Computed properties of CdInBiSe (R3m)

CdInBiSe was modelled from CdInSbSe (R3m; itself a constructed crystal) by replacing Sb by Bi.

Method
Structure relaxed by r2SCAN in the program VASP. Also run on that structure: MVS (VASP). Relaxed separately: PBEsol (GPAW) and the machine-learned potential PET-OMat-S.

Computing times, on virtual CPUs of a shared Intel Xeon server
Method | k-points | One run
r2SCAN (VASP) | 9×9×9 | not given
r2SCAN (GPAW) | 9×9×9 | 19 min on 2 CPUs
PBEsol (GPAW) | 9×9×9 | 5.6 min on 2 CPUs
MVS (VASP) | 9×9×9 | not given
HSE12s (VASP) | 5×5×5 | not given
HSE06 (VASP) | 8×8×8 | not given
PET-OMat-S | n/a | under 1 s on 1 CPU
One run is the wall time to compute the 4-atom cell from scratch, at fixed geometry with those k-points, plus any analysis of its bands, orbitals and charges, which differs between methods. HSE06 (VASP) takes its exact exchange from every second k-point along each axis.

Spin-orbit coupling is left out of the properties listed below, though the crystal holds Bi. MVS is the meta-GGA “made very simple”, a forerunner of SCAN. The density of states is a broadened average over interpolated bands, and can be 20% or more from the value at the Fermi level itself.

Properties
Band gap (eV): r2SCAN gives 0.00, PBEsol gives 0.00, MVS gives 0.14
Formation energy (eV/atom): r2SCAN gives −0.362, PBEsol gives −0.207, PET-OMat-S gives −0.255
Volume per atom (Å³): r2SCAN gives 33.77, PBEsol gives 32.80, PET-OMat-S gives 35.25
Bulk modulus (GPa): PET-OMat-S gives 34
Density of states within 0.4 eV of E_F (states/eV per atom): r2SCAN gives 0.07, PBEsol gives 0.09

It has no band gap in r2SCAN, and the states at the Fermi level are mainly Bi p. It has none in HSE06 either.

Stability
At 0 K, PET-OMat-S finds no imaginary vibration in a supercell of 32 atoms.

Structure
data_CdInBiSe
_symmetry_space_group_name_H-M 'R3m'
_symmetry_Int_Tables_number 160
_cell_length_a 4.59
_cell_length_b 4.59
_cell_length_c 22.206
_cell_angle_alpha 90
_cell_angle_beta 90
_cell_angle_gamma 120
loop_
_atom_site_label
_atom_site_fract_x
_atom_site_fract_y
_atom_site_fract_z
Se1 0 0 0.6232
Cd1 0 0 0.9927
In1 0 0 0.5031
Bi1 0 0 0.1225